Relaxed structures from a DFT study of an O vacancy holding one H in amorphous Ga-Zn oxide (Ga:Zn = 5:1)

They can include metastable forms and reference structures, such as a clean host or a free molecule. Learned potentials proposed many of the starting structures, and made any amorphous part.

A periodic cell (Ga60HO101Zn12, charge +1), relaxed in r2SCAN:
174
Lattice="12.803 0 0 0 12.803 0 0 0 12.803" pbc="T T T"
O 2.403 8.194 0.006
O 0.417 2.132 0.091
Ga 9.548 3.194 0.313
Ga 2.516 9.966 0.293
Ga 3.933 7.223 0.352
Zn 12.038 10.447 0.419
O 5.377 0.244 0.527
O 10.105 1.48 0.515
O 7.66 6.375 0.489
O 9.072 11.757 0.621
Ga 2.158 2.211 0.768
O 11.036 4.268 0.799
O 10.517 9.262 0.935
O 5.564 4.253 1.01
Ga 7.176 12.518 0.957
Ga 5.874 2.205 1.134
O 0.019 7.36 1.06
Ga 7.036 7.971 1.12
O 11.955 12.267 1.162
O 2.297 0.378 1.345
O 1.07 10.483 1.401
O 3.896 10.542 1.427
Ga 4.001 12.398 1.548
O 8.334 3.646 1.618
Ga 7.118 5.049 1.633
Zn 1.177 5.829 1.617
O 5.236 8.053 1.569
Ga 8.758 10.151 1.69
O 3.124 6.142 1.813
Ga 10.214 12.727 1.788
O 7.32 1.322 2.007
O 4.338 2.263 2.143
Ga 11.468 8.055 2.057
O 1.906 3.408 2.163
Zn 3.856 4.217 2.192
O 7.017 11.199 2.25
Ga 0.761 12.429 2.188
Ga 10.963 4.991 2.516
O 8.113 8.611 2.527
O 10.31 6.748 2.737
Ga 4.503 9.228 2.832
O 9.854 11.09 2.897
Ga 8.666 2.384 3.01
O 12.711 5.273 2.979
O 0.075 1.155 3.141
Ga 1.235 9.604 3.099
O 9.956 1.016 3.236
O 7.346 5.906 3.184
O 2.763 8.628 3.269
O 4.58 12.635 3.283
O 12.48 8.746 3.461
Ga 1.206 2.57 3.648
O 10.146 3.781 3.563
Ga 3.402 6.661 3.633
Ga 4.32 1.553 3.845
Ga 8.966 7.533 3.789
O 1.21 11.4 3.751
Ga 6.132 11.694 3.819
O 4.364 5.007 3.902
O 4.906 7.679 4.189
O 5.198 10.159 4.298
Ga 11.362 0.891 4.467
Ga 6.32 6.511 4.535
O 2.763 2.201 4.586
O 1.946 6.182 4.736
Ga 9.789 10.613 4.652
O 8.17 2.711 4.774
Ga 0.322 5.257 4.759
O 10.139 8.771 4.831
O 5.403 2.502 4.977
O 6.654 0.031 5.122
O 0.457 3.462 5.089
O 7.841 7.354 5.197
Zn 11.941 8.076 5.299
O 10.847 11.974 5.33
Ga 9.768 3.526 5.352
Ga 1.421 12.242 5.364
Ga 4.757 4.185 5.519
O 8.19 10.579 5.58
O 0.057 0.661 5.667
O 3.034 0.073 5.829
O 10.915 2.156 5.787
O 11.969 6.148 5.845
Ga 4.638 9.123 5.83
Ga 6.957 1.827 5.864
O 5.81 5.597 6.058
O 0.899 8.467 6.221
Ga 2.119 7.064 6.339
Zn 8.115 8.791 6.387
Ga 3.026 1.997 6.51
Ga 12.636 2.42 6.62
O 9.625 4.797 6.611
O 3.837 7.573 6.561
O 3.31 10.259 6.58
Ga 7.36 11.87 6.65
O 3.547 3.806 6.843
O 0.666 11.292 6.815
Ga 11.781 12.143 6.9
O 8.032 0.748 7.066
O 6.064 8.68 7.056
Ga 1.657 9.809 7.228
Ga 3.966 12.091 7.2
O 6.601 3.116 7.286
O 5.615 11.336 7.262
O 1.472 1.844 7.502
Ga 11.253 5.358 7.47
Ga 5.493 6.814 7.471
O 4.376 1.221 7.59
O 12.267 3.798 7.829
Zn 8.024 4.437 7.756
O 1.688 6.147 7.846
O 9.163 8.518 8.078
O 7.183 6.154 8.219
O 12.077 0.651 8.261
O 7.801 10.966 8.332
O 10.832 11.141 8.278
Zn 3.139 4.861 8.436
Ga 5.474 2.361 8.54
O 11.831 7.041 8.527
Ga 6.154 10.067 8.583
O 2.819 11.968 8.722
Ga 1.281 0.382 8.772
Ga 8.311 1.211 8.817
O 9.021 2.883 8.832
Ga 9.359 10.188 8.843
O 4.416 6.33 8.912
Ga 0.8 7.3 8.93
O 1.371 9.119 8.947
Ga 7.97 7.512 9.079
O 10.222 5.252 9.169
Zn 0.414 3.188 9.428
O 6.599 1.247 9.518
H 9.143 0.154 9.644
Ga 11.479 12.286 9.603
O 6.601 8.569 9.664
O 4.531 3.256 9.879
O 2.047 4.155 9.923
O 0.429 11.816 9.851
Ga 10.707 6.798 9.998
Ga 10.09 3.653 10.061
O 1.464 1.581 10.155
O 5.327 10.743 10.168
Ga 3.804 11.727 10.308
Ga 1.154 10.265 10.396
Ga 3.091 2.269 10.574
Ga 5.117 6.582 10.558
O 8.916 7.172 10.625
O 1.146 6.886 10.697
O 9.42 10.286 10.706
O 4.173 0.626 10.833
O 11.746 3.285 10.819
O 6.263 5.206 10.969
Ga 5.988 0.854 11.226
O 10.835 12.618 11.246
Ga 2.072 5.357 11.271
Zn 6.264 9.441 11.41
O 2.633 10.796 11.418
Zn 8.038 5.625 11.536
Ga 9.103 11.936 11.517
O 9.054 3.971 11.56
O 11.267 7.473 11.552
O 0.129 9.59 11.733
Ga 5.107 3.984 11.787
O 3.807 5.671 11.828
O 5.12 7.898 11.813
O 7.384 12.567 11.832
Zn 9.605 8.665 11.94
O 6.186 2.46 12.126
Ga 0.25 7.753 12.099
O 3.311 2.926 12.311
Zn 11.826 0.934 12.469
Ga 12.434 3.754 12.496
O 0.939 4.994 12.647
O 7.722 9.303 12.796

A periodic cell (Ga60HO101Zn12, charge +1), relaxed in HSE06:
174
Lattice="12.803 0 0 0 12.803 0 0 0 12.803" pbc="T T T"
O 2.412 8.201 0.013
O 0.411 2.126 0.085
Ga 9.547 3.196 0.32
Ga 2.515 9.968 0.3
Ga 3.932 7.229 0.35
Zn 12.039 10.45 0.432
O 5.378 0.234 0.547
O 10.097 1.48 0.519
O 7.641 6.363 0.489
O 9.068 11.756 0.624
Ga 2.145 2.199 0.763
O 11.037 4.258 0.807
O 10.521 9.266 0.945
O 5.561 4.234 1.002
O 0 7.356 1.034
Ga 7.174 12.514 0.964
Ga 5.874 2.184 1.137
Ga 7.043 7.961 1.129
O 11.953 12.27 1.176
O 2.298 0.374 1.353
O 1.073 10.488 1.408
O 3.887 10.545 1.437
O 5.239 8.072 1.548
O 8.33 3.636 1.621
Ga 7.109 5.034 1.63
Zn 1.175 5.848 1.6
Ga 4 12.394 1.563
Ga 8.759 10.151 1.691
O 3.126 6.146 1.812
Ga 10.21 12.726 1.791
O 7.328 1.317 2.003
Ga 11.473 8.055 2.053
O 4.357 2.254 2.159
O 1.915 3.381 2.163
Zn 3.854 4.205 2.188
Ga 0.764 12.428 2.195
O 7.018 11.199 2.257
Ga 10.969 4.994 2.518
O 8.125 8.608 2.523
O 10.319 6.752 2.741
Ga 4.498 9.213 2.836
O 9.84 11.1 2.9
Ga 8.668 2.379 3.01
O 12.716 5.279 2.975
Ga 1.242 9.61 3.102
O 9.973 1.027 3.23
O 0.088 1.149 3.155
O 7.315 5.894 3.172
O 2.762 8.632 3.274
O 4.577 12.63 3.296
O 12.495 8.735 3.448
O 10.136 3.797 3.562
Ga 3.407 6.646 3.631
Ga 1.224 2.558 3.653
Ga 8.995 7.564 3.793
O 1.208 11.4 3.756
Ga 6.124 11.685 3.822
Ga 4.332 1.551 3.853
O 4.325 4.982 3.91
O 4.909 7.661 4.16
O 5.196 10.146 4.302
Ga 11.369 0.896 4.468
Ga 6.332 6.523 4.53
O 2.771 2.177 4.596
O 1.944 6.201 4.739
Ga 9.792 10.628 4.654
O 8.181 2.699 4.774
Ga 0.334 5.261 4.751
O 10.157 8.79 4.817
O 5.408 2.5 4.988
O 6.659 0.023 5.117
O 0.478 3.467 5.079
O 7.857 7.359 5.18
Ga 9.771 3.527 5.345
Zn 11.954 8.075 5.293
O 10.85 11.985 5.332
Ga 1.417 12.245 5.367
Ga 4.758 4.184 5.518
O 8.204 10.583 5.591
O 0.057 0.663 5.671
O 3.027 0.061 5.845
O 10.934 2.173 5.773
O 11.977 6.143 5.838
Ga 4.639 9.145 5.849
Ga 6.962 1.828 5.864
O 5.805 5.605 6.043
O 0.903 8.481 6.229
Ga 2.126 7.088 6.333
Zn 8.1 8.794 6.386
Ga 3.031 1.991 6.516
O 3.848 7.582 6.538
Ga 12.652 2.431 6.607
O 9.636 4.786 6.613
O 3.308 10.257 6.613
Ga 7.358 11.873 6.646
O 3.558 3.797 6.846
O 0.659 11.292 6.81
Ga 11.782 12.149 6.903
O 8.022 0.751 7.065
O 6.066 8.681 7.056
Ga 1.648 9.819 7.24
Ga 3.963 12.092 7.214
O 6.606 3.11 7.292
O 5.611 11.332 7.258
O 1.473 1.838 7.494
Ga 11.262 5.352 7.463
Ga 5.497 6.816 7.462
O 4.379 1.217 7.592
O 12.286 3.803 7.817
Zn 8.028 4.438 7.76
O 1.697 6.184 7.843
O 9.155 8.534 8.08
O 7.184 6.165 8.21
O 12.085 0.647 8.263
O 7.8 10.983 8.328
O 10.828 11.152 8.28
Zn 3.121 4.872 8.42
Ga 5.476 2.357 8.539
O 11.828 7.042 8.52
Ga 6.16 10.087 8.591
O 2.816 11.979 8.734
Ga 1.276 0.389 8.773
Ga 8.311 1.216 8.812
Ga 9.353 10.203 8.839
O 9.02 2.884 8.852
O 4.423 6.327 8.898
Ga 0.791 7.311 8.931
O 1.356 9.129 8.954
Ga 7.96 7.525 9.071
O 10.25 5.242 9.17
Zn 0.419 3.197 9.431
O 6.604 1.248 9.517
H 9.159 0.155 9.626
Ga 11.478 12.291 9.602
O 6.619 8.601 9.654
O 4.533 3.23 9.891
O 2.045 4.175 9.915
O 0.425 11.823 9.856
Ga 10.693 6.805 9.977
O 1.48 1.59 10.143
Ga 10.092 3.656 10.071
O 5.314 10.739 10.168
Ga 3.798 11.72 10.315
Ga 1.147 10.274 10.404
Ga 3.107 2.244 10.584
Ga 5.084 6.541 10.562
O 8.906 7.157 10.605
O 1.125 6.89 10.699
O 9.413 10.297 10.699
O 4.186 0.61 10.844
O 11.747 3.289 10.822
O 6.245 5.186 10.974
Ga 6 0.85 11.219
O 10.823 12.624 11.239
Ga 2.057 5.362 11.269
Zn 6.248 9.416 11.408
O 2.627 10.794 11.422
Zn 8.022 5.621 11.533
O 11.245 7.503 11.521
Ga 9.1 11.936 11.523
O 9.064 3.978 11.569
O 0.13 9.598 11.74
Ga 5.104 3.96 11.796
O 3.789 5.666 11.829
O 5.112 7.874 11.792
O 7.385 12.566 11.839
Zn 9.587 8.671 11.93
O 6.181 2.442 12.133
Ga 0.216 7.764 12.081
O 3.31 2.907 12.314
Zn 11.811 0.926 12.481
Ga 12.431 3.747 12.5
O 0.936 4.98 12.644
O 7.724 9.288 12.799

A periodic cell (Ga60O102Zn12), relaxed in r2SCAN:
174
Lattice="12.803 0 0 0 12.803 0 0 0 12.803" pbc="T T T"
O 2.388 8.204 -0.001
O 7.684 9.292 0.003
O 0.403 2.105 0.089
Zn 11.832 10.651 0.09
Ga 9.546 3.163 0.278
Ga 3.915 7.231 0.342
Ga 2.457 9.989 0.264
O 10.098 1.442 0.413
O 7.651 6.363 0.48
O 5.345 0.256 0.554
O 9.031 11.777 0.616
Ga 2.143 2.199 0.768
O 11.026 4.247 0.785
O 10.487 9.315 0.883
Ga 7.154 12.495 0.941
O 5.543 4.246 0.981
O 12.792 7.336 1.028
Ga 5.852 2.17 1.124
Ga 7.022 7.954 1.125
O 11.925 12.262 1.282
O 2.286 0.377 1.361
O 1.068 10.515 1.397
O 3.881 10.533 1.402
O 8.325 3.624 1.578
Ga 7.102 5.025 1.607
Zn 1.158 5.823 1.598
O 5.22 8.038 1.57
Ga 3.979 12.383 1.564
Ga 8.732 10.154 1.661
O 3.105 6.143 1.801
Ga 10.175 12.719 1.793
O 7.311 1.308 2.006
Ga 11.467 8.13 1.989
O 4.341 2.277 2.162
O 1.902 3.398 2.162
Zn 3.845 4.218 2.179
O 6.968 11.185 2.243
Ga 0.753 12.394 2.204
Ga 10.95 5.025 2.483
O 8.105 8.609 2.521
O 10.322 6.795 2.697
Ga 4.486 9.239 2.81
O 9.782 11.101 2.907
Ga 8.645 2.394 2.998
O 12.7 5.259 2.965
Ga 1.229 9.614 3.061
O 9.967 1.058 3.207
O 0.093 1.153 3.164
O 7.309 5.865 3.164
O 2.755 8.626 3.263
O 4.559 12.633 3.301
O 12.474 8.753 3.428
O 10.104 3.839 3.54
Ga 3.392 6.665 3.621
Ga 1.211 2.568 3.66
Ga 9.001 7.575 3.782
O 1.219 11.389 3.771
Ga 6.12 11.696 3.823
Ga 4.319 1.557 3.854
O 4.335 5.003 3.897
O 4.902 7.676 4.185
O 5.181 10.158 4.288
Ga 11.367 0.897 4.46
Ga 6.324 6.513 4.517
O 2.77 2.214 4.603
Ga 0.311 5.253 4.744
O 1.931 6.188 4.724
Ga 9.773 10.634 4.66
O 8.17 2.713 4.77
O 10.146 8.793 4.834
O 5.412 2.503 4.979
O 6.657 0.031 5.129
O 0.459 3.466 5.097
O 7.854 7.352 5.166
Ga 9.764 3.555 5.328
Zn 11.953 8.087 5.266
O 10.839 11.989 5.335
Ga 1.399 12.251 5.372
Ga 4.75 4.184 5.508
O 8.173 10.573 5.584
O 0.045 0.672 5.682
O 3.014 0.082 5.846
O 10.906 2.183 5.757
O 11.966 6.158 5.827
Ga 4.625 9.115 5.815
Ga 6.97 1.824 5.871
O 5.81 5.596 6.042
O 0.895 8.471 6.206
Ga 2.107 7.065 6.329
Zn 8.114 8.78 6.384
Ga 3.018 1.998 6.529
Ga 12.611 2.41 6.631
O 9.625 4.82 6.595
O 3.828 7.566 6.554
O 3.301 10.253 6.576
Ga 7.354 11.866 6.664
O 3.549 3.809 6.843
O 0.648 11.291 6.807
Ga 11.754 12.127 6.941
O 6.057 8.673 7.039
O 8.061 0.735 7.076
Ga 1.642 9.815 7.22
Ga 3.948 12.084 7.205
O 6.604 3.108 7.284
O 5.6 11.334 7.258
O 1.46 1.856 7.518
Ga 11.255 5.373 7.459
Ga 5.492 6.809 7.459
O 4.379 1.218 7.599
Zn 8.028 4.441 7.748
O 12.261 3.81 7.823
O 1.683 6.155 7.842
O 9.145 8.525 8.077
O 7.185 6.156 8.203
O 12.028 0.688 8.254
O 7.782 10.963 8.332
O 10.849 11.103 8.28
Zn 3.135 4.868 8.425
Ga 5.499 2.339 8.547
O 11.833 7.057 8.508
Ga 6.142 10.055 8.574
O 2.794 11.969 8.719
Ga 1.219 0.38 8.773
Ga 8.371 1.226 8.82
O 9.023 2.924 8.79
O 4.419 6.325 8.903
Ga 0.799 7.312 8.929
O 1.37 9.127 8.939
Ga 9.354 10.206 8.85
Ga 7.962 7.514 9.077
O 10.238 5.265 9.163
Zn 0.428 3.182 9.411
O 6.652 1.234 9.512
O 6.571 8.545 9.656
Ga 11.308 12.371 9.656
O 0.339 11.829 9.76
O 9.492 0.241 9.892
O 4.548 3.235 9.884
O 2.058 4.149 9.91
Ga 10.102 3.653 10.036
Ga 10.709 6.82 9.982
O 5.299 10.717 10.149
O 1.469 1.571 10.16
Ga 3.793 11.725 10.292
Ga 1.11 10.326 10.351
Ga 3.103 2.246 10.569
Ga 5.114 6.585 10.553
O 8.91 7.161 10.62
O 1.136 6.873 10.692
O 9.324 10.252 10.705
O 4.199 0.619 10.807
O 11.753 3.28 10.794
O 6.259 5.205 10.961
Ga 6.013 0.837 11.21
Ga 2.063 5.345 11.265
Zn 6.263 9.45 11.403
O 2.597 10.835 11.395
O 9.061 3.969 11.534
Zn 8.039 5.615 11.525
O 11.275 7.53 11.514
Ga 9.13 11.994 11.454
O 11.136 12.114 11.542
O 0.188 9.608 11.737
Ga 5.112 3.972 11.78
O 3.798 5.67 11.818
O 5.107 7.901 11.808
O 7.327 12.496 11.834
Zn 9.571 8.682 11.914
O 6.192 2.443 12.12
Ga 0.264 7.784 12.088
O 3.306 2.902 12.309
Zn 11.862 0.837 12.504
Ga 12.424 3.722 12.482
O 0.94 4.953 12.64

A periodic cell (Ga60HO101Zn12, net moment 1 μB), relaxed in r2SCAN:
174
Lattice="12.803 0 0 0 12.803 0 0 0 12.803" pbc="T T T"
O 0.362 2.125 0.032
Zn 11.779 10.607 0.036
O 2.405 8.175 0.112
O 7.659 9.306 0.072
Ga 2.411 9.969 0.239
Ga 9.55 3.162 0.289
O 10.088 1.429 0.395
Ga 3.944 7.239 0.389
O 5.362 0.252 0.565
O 7.616 6.351 0.588
Ga 2.087 2.192 0.731
O 8.99 11.761 0.68
O 11.013 4.261 0.79
O 10.446 9.278 0.836
O 12.612 7.277 0.863
Ga 7.143 12.507 1.008
O 5.549 4.251 1.06
O 11.96 12.295 1.089
Ga 5.867 2.189 1.166
Ga 7.014 7.963 1.185
O 2.287 0.368 1.328
O 1.061 10.504 1.422
O 3.852 10.546 1.398
O 8.334 3.614 1.605
Zn 1.158 5.984 1.567
O 5.22 8.041 1.638
Ga 3.984 12.397 1.58
Ga 7.104 5.015 1.725
Ga 8.739 10.147 1.72
Ga 10.246 12.727 1.733
O 3.108 6.138 1.836
O 7.32 1.309 2.041
Ga 11.424 8.114 1.965
Ga 0.746 12.36 2.139
O 4.369 2.249 2.203
O 1.908 3.32 2.183
Zn 3.794 4.173 2.217
O 7.013 11.175 2.294
Ga 10.963 5.021 2.493
O 8.12 8.602 2.581
O 10.312 6.786 2.739
Ga 4.448 9.302 2.787
O 12.722 5.304 2.912
O 9.946 11.056 2.86
Ga 8.68 2.359 3.004
O 0.08 1.089 3.125
Ga 1.231 9.603 3.076
O 9.987 0.998 3.197
O 7.398 5.829 3.293
O 2.767 8.632 3.328
O 4.621 12.598 3.305
O 12.496 8.671 3.378
O 10.162 3.784 3.53
Ga 3.422 6.651 3.637
Ga 1.236 2.466 3.668
Ga 9.008 7.559 3.848
O 1.199 11.369 3.766
Ga 4.389 1.514 3.885
O 4.384 5.001 3.889
Ga 6.192 11.64 3.895
O 4.918 7.654 4.241
O 5.157 10.141 4.301
Ga 11.385 0.848 4.462
O 2.814 2.167 4.608
Ga 6.35 6.509 4.585
Ga 9.792 10.632 4.613
Ga 0.338 5.185 4.683
O 1.961 6.114 4.713
O 8.216 2.66 4.779
O 10.159 8.81 4.878
O 5.448 2.527 4.993
O 0.458 3.402 5.066
O 6.558 0.084 5.189
Zn 11.972 8.032 5.234
O 8.019 10.7 5.232
Ga 9.811 3.505 5.318
O 7.853 7.415 5.251
O 10.804 11.961 5.399
Ga 1.416 12.197 5.378
Ga 4.75 4.187 5.501
O 0.08 0.63 5.643
O 10.926 2.122 5.764
O 11.991 6.104 5.753
Ga 4.543 9.016 5.756
O 3.032 0.024 5.86
Ga 6.99 1.838 5.902
O 5.822 5.572 6.082
O 0.923 8.414 6.173
Zn 7.829 9.009 6.244
Ga 2.083 6.964 6.331
Ga 3.069 1.978 6.517
O 9.66 4.795 6.546
O 3.79 7.497 6.576
O 3.34 10.215 6.614
Ga 7.372 11.873 6.606
Ga 12.628 2.341 6.654
O 0.63 11.21 6.795
O 3.586 3.791 6.854
O 5.969 8.655 7.016
Ga 11.761 12.088 6.975
O 8.097 0.68 7.128
Ga 1.661 9.751 7.197
Ga 3.998 12.064 7.209
O 6.7 3.092 7.326
Ga 11.292 5.349 7.415
O 5.684 11.382 7.364
O 1.517 1.847 7.491
Ga 5.482 6.781 7.491
O 4.444 1.203 7.571
O 12.267 3.778 7.812
Zn 8.111 4.467 7.752
O 1.738 6.074 7.869
O 7.93 10.424 7.866
O 12.139 0.679 8.166
O 7.201 6.161 8.192
O 11.951 6.955 8.382
O 10.77 11.284 8.444
Ga 5.538 2.332 8.547
Zn 3.215 4.818 8.472
O 9.505 8.296 8.549
Ga 6.14 9.971 8.533
O 2.846 11.965 8.727
Ga 1.299 0.403 8.765
O 9.168 2.9 8.824
Ga 8.447 1.231 8.872
Ga 0.852 7.246 8.932
O 1.369 9.096 8.931
Ga 9.434 10.119 8.902
O 4.432 6.328 8.951
O 10.104 5.403 9.06
Ga 7.949 7.433 9.199
Zn 0.458 3.262 9.423
O 6.702 1.259 9.545
O 6.526 8.482 9.631
Ga 10.583 7.101 9.662
O 0.416 11.865 9.821
Ga 11.472 12.549 9.766
O 4.566 3.238 9.855
Ga 10.148 3.836 10.039
O 2.107 4.175 9.965
O 1.495 1.62 10.132
O 5.411 10.735 10.126
Ga 1.186 10.324 10.327
Ga 3.878 11.721 10.289
H 11.479 1.221 10.578
Ga 3.124 2.28 10.569
Ga 5.132 6.595 10.598
O 1.121 6.881 10.72
O 8.865 10.201 10.653
O 4.226 0.628 10.804
O 11.844 3.701 10.76
O 8.799 7.082 10.796
O 6.244 5.191 11.01
Ga 6.02 0.891 11.234
O 11.229 7.904 11.15
Ga 2.074 5.376 11.316
Zn 6.317 9.44 11.391
O 2.696 10.779 11.36
O 10.855 11.846 11.448
O 9.059 3.935 11.535
Ga 8.999 11.802 11.568
Zn 8.008 5.55 11.65
O 0.342 9.665 11.809
Ga 5.09 3.999 11.862
O 3.814 5.689 11.865
O 5.143 7.914 11.852
Zn 9.451 8.633 11.903
O 7.342 12.565 11.869
Ga 0.1 7.827 11.962
O 6.19 2.477 12.162
Zn 11.766 0.885 12.282
O 3.331 2.894 12.326
Ga 12.446 3.793 12.505
O 1.026 4.938 12.722

A periodic cell (Ga60HO101Zn12, net moment 1 μB), relaxed in HSE06:
174
Lattice="12.803 0 0 0 12.803 0 0 0 12.803" pbc="T T T"
O 0.362 2.127 0.03
Zn 11.772 10.614 0.035
O 2.421 8.189 0.112
O 7.655 9.296 0.07
Ga 2.428 9.976 0.246
Ga 9.55 3.165 0.298
O 10.088 1.434 0.398
Ga 3.943 7.242 0.391
O 5.367 0.244 0.58
O 7.598 6.342 0.592
Ga 2.081 2.187 0.729
O 8.99 11.762 0.682
O 11.016 4.255 0.801
O 10.449 9.279 0.843
O 12.614 7.285 0.857
Ga 7.146 12.506 1.011
O 5.546 4.233 1.056
O 11.96 12.295 1.1
Ga 5.869 2.171 1.167
Ga 7.018 7.958 1.189
O 2.29 0.37 1.331
O 1.075 10.512 1.418
O 3.857 10.553 1.404
O 8.331 3.606 1.61
Zn 1.155 5.985 1.56
O 5.223 8.053 1.628
Ga 3.985 12.401 1.589
Ga 7.097 5.002 1.722
Ga 8.741 10.149 1.718
Ga 10.247 12.732 1.732
O 3.11 6.146 1.839
O 7.327 1.307 2.036
Ga 11.431 8.116 1.962
Ga 0.749 12.363 2.139
O 4.383 2.242 2.211
O 1.917 3.306 2.183
Zn 3.798 4.168 2.22
O 7.017 11.181 2.3
Ga 10.965 5.025 2.499
O 8.131 8.601 2.572
O 10.32 6.793 2.742
Ga 4.446 9.296 2.786
O 12.722 5.306 2.916
O 9.933 11.067 2.862
Ga 8.683 2.356 3.006
O 0.093 1.087 3.134
Ga 1.237 9.611 3.068
O 10.004 1.009 3.19
O 7.361 5.81 3.287
O 2.768 8.641 3.327
O 4.614 12.601 3.314
O 12.507 8.676 3.367
O 10.151 3.799 3.533
Ga 3.424 6.645 3.639
Ga 1.248 2.463 3.671
Ga 9.033 7.59 3.849
O 1.197 11.373 3.762
Ga 4.394 1.518 3.89
O 4.353 4.988 3.902
Ga 6.177 11.644 3.889
O 4.917 7.649 4.234
O 5.162 10.134 4.298
Ga 11.394 0.854 4.46
O 2.819 2.15 4.614
Ga 6.356 6.518 4.583
Ga 9.8 10.645 4.613
Ga 0.347 5.19 4.683
O 1.957 6.135 4.717
O 8.226 2.646 4.781
O 10.176 8.825 4.865
O 5.453 2.526 4.997
O 0.476 3.409 5.059
O 6.573 0.076 5.18
O 7.864 7.42 5.23
Zn 11.989 8.033 5.229
Ga 9.814 3.504 5.314
O 8.044 10.698 5.255
O 10.815 11.969 5.397
Ga 1.412 12.199 5.373
Ga 4.757 4.186 5.505
O 0.083 0.633 5.642
O 10.945 2.135 5.751
O 11.997 6.101 5.753
Ga 4.545 9.021 5.758
O 3.025 0.014 5.866
Ga 6.995 1.834 5.899
O 5.819 5.581 6.074
O 0.928 8.42 6.187
Zn 7.815 9.01 6.236
Ga 2.092 6.981 6.332
Ga 3.071 1.973 6.519
Ga 12.643 2.349 6.643
O 9.67 4.782 6.553
O 3.8 7.501 6.569
O 3.341 10.21 6.623
Ga 7.372 11.873 6.606
O 0.626 11.207 6.781
O 3.596 3.783 6.855
O 5.971 8.658 7.012
Ga 11.766 12.089 6.973
O 8.088 0.68 7.129
Ga 1.66 9.76 7.204
Ga 3.994 12.062 7.21
O 6.702 3.081 7.329
Ga 11.299 5.344 7.415
O 5.682 11.383 7.358
O 1.519 1.84 7.484
Ga 5.486 6.786 7.489
O 4.444 1.198 7.563
O 12.281 3.779 7.805
Zn 8.112 4.468 7.754
O 1.745 6.102 7.871
O 7.926 10.442 7.88
O 12.149 0.669 8.163
O 7.204 6.172 8.187
O 11.948 6.955 8.384
O 10.77 11.286 8.441
Ga 5.534 2.325 8.542
Zn 3.2 4.821 8.463
Ga 6.143 9.986 8.535
O 9.502 8.306 8.556
O 2.847 11.973 8.728
Ga 1.295 0.404 8.762
O 9.156 2.905 8.847
Ga 8.437 1.24 8.866
O 4.441 6.32 8.945
Ga 0.845 7.257 8.932
O 1.361 9.105 8.934
Ga 9.431 10.129 8.903
O 10.121 5.397 9.065
Ga 7.943 7.445 9.196
Zn 0.454 3.261 9.432
O 6.699 1.257 9.543
O 6.537 8.505 9.619
Ga 10.574 7.1 9.653
O 0.417 11.863 9.819
Ga 11.474 12.545 9.76
O 4.56 3.215 9.853
O 2.099 4.186 9.961
O 1.506 1.62 10.122
Ga 10.142 3.84 10.052
O 5.394 10.73 10.123
Ga 1.177 10.323 10.335
Ga 3.868 11.714 10.29
H 11.466 1.224 10.553
Ga 3.133 2.26 10.573
Ga 5.101 6.556 10.607
O 1.109 6.888 10.719
O 8.887 10.212 10.656
O 4.232 0.612 10.814
O 11.833 3.682 10.769
O 8.785 7.074 10.784
O 6.223 5.168 11.02
Ga 6.026 0.886 11.228
O 11.209 7.881 11.152
Ga 2.059 5.38 11.311
Zn 6.295 9.418 11.387
O 2.684 10.779 11.362
O 10.854 11.865 11.45
O 9.064 3.947 11.55
Zn 7.988 5.551 11.649
Ga 9.001 11.804 11.574
O 5.139 7.887 11.841
O 0.317 9.659 11.797
Ga 5.08 3.978 11.876
O 3.795 5.683 11.869
Zn 9.439 8.629 11.897
O 7.349 12.57 11.875
Ga 0.076 7.827 11.953
O 6.179 2.461 12.166
Zn 11.761 0.888 12.282
O 3.328 2.883 12.324
Ga 12.44 3.79 12.509
O 1.015 4.938 12.714
